Relaxed point defects in W2C (Pbcn)

Each is one defect in a periodic cell, named by the atoms that it adds and removes. Nearby atoms may have rearranged, and its site needn't be the most stable one. Unless it was free, the lattice is the bulk crystal's, which may come from another functional.

Ta in place of one W atom (C16TaW31), relaxed in PBEsol:
48
Lattice="-4.7114 6.0436 5.1832 -4.7114 6.0436 -5.1832 -4.7114 -6.0436 -5.1832" pbc="T T T"
W -8.256 -0.751 -7.339
W -8.212 2.291 -7.346
C -7.063 0.741 -6.478
C -9.416 3.765 -6.471
W -5.925 -3.749 -5.593
W -5.855 -0.742 -5.603
W -10.626 2.282 -5.6
W -5.908 2.278 -5.607
W -10.568 5.302 -5.604
W -5.863 5.293 -5.607
W -8.268 0.747 -4.765
W -8.211 3.766 -4.757
C -4.723 -3.731 -3.869
C -7.06 -0.73 -3.892
C -9.418 2.285 -3.886
C -4.71 2.29 -3.886
C -11.763 5.293 -3.88
C -7.059 5.313 -3.883
W -5.911 -2.265 -3.002
W -5.853 0.746 -3.015
W -10.623 3.761 -3.01
W -5.91 3.774 -3.008
W -10.561 6.782 -3.005
W -5.863 6.796 -3.004
W -8.271 -0.744 -2.183
W -3.556 -0.737 -2.172
W -8.199 2.293 -2.181
W -3.503 2.278 -2.172
W -8.27 5.3 -2.169
W -8.216 8.323 -2.169
C -7.051 0.738 -1.315
C -2.346 0.742 -1.291
C -9.417 3.756 -1.294
C -4.707 3.758 -1.292
C -7.064 6.782 -1.293
C -9.418 9.803 -1.298
W -5.904 2.28 -0.423
W -5.857 5.301 -0.424
Ta -8.284 0.739 0.415
W -3.556 0.745 0.423
W -8.222 3.784 0.43
W -3.498 3.77 0.423
W -8.264 6.792 0.423
W -8.207 9.8 0.42
C -4.71 2.284 1.298
C -7.056 5.314 1.3
W -5.916 3.763 2.171
W -5.853 6.788 2.178

Ta in place of one C atom (C15TaW32), relaxed in PBEsol:
48
Lattice="-4.7114 6.0436 5.1832 -4.7114 6.0436 -5.1832 -4.7114 -6.0436 -5.1832" pbc="T T T"
W -8.293 -0.832 -7.298
W -8.388 2.062 -7.104
C -7.019 0.638 -6.41
C -9.487 3.723 -6.423
W -5.992 -3.793 -5.588
W -5.916 2.248 -5.618
W -5.919 5.254 -5.634
W -5.866 -0.853 -5.54
W -10.758 2.326 -5.523
W -10.639 5.233 -5.537
W -8.267 3.755 -4.735
W -8.059 0.872 -4.577
C -4.76 2.216 -3.87
C -7.074 5.314 -3.909
C -7.062 -0.812 -3.846
C -9.452 2.283 -3.826
C -11.816 5.235 -3.827
W -5.954 3.736 -3.127
W -10.722 6.868 -3.039
W -5.893 6.852 -3.043
W -6.034 -2.354 -2.899
W -5.83 0.651 -2.947
W -10.646 3.732 -2.926
W -8.563 5.454 -2.456
W -8.303 -0.812 -2.167
W -8.272 8.233 -2.152
W -3.613 -0.799 -2.126
W -8.279 2.187 -2.073
W -3.597 2.285 -2.111
C -7.139 0.636 -1.257
C -2.432 0.73 -1.288
C -7.08 6.608 -1.298
C -9.443 9.769 -1.293
C -9.314 3.757 -1.171
C -4.997 3.871 -1.209
W -7.138 4.298 -0.779
W -5.888 2.058 -0.441
W -5.401 5.789 -0.121
W -8.398 0.541 0.442
W -3.578 0.778 0.404
W -3.553 3.744 0.411
W -8.262 6.767 0.448
W -8.266 9.747 0.461
Ta -8.512 3.179 0.941
C -7.172 5.182 1.243
C -4.757 2.284 1.308
W -5.957 3.773 2.162
W -5.925 6.816 2.245
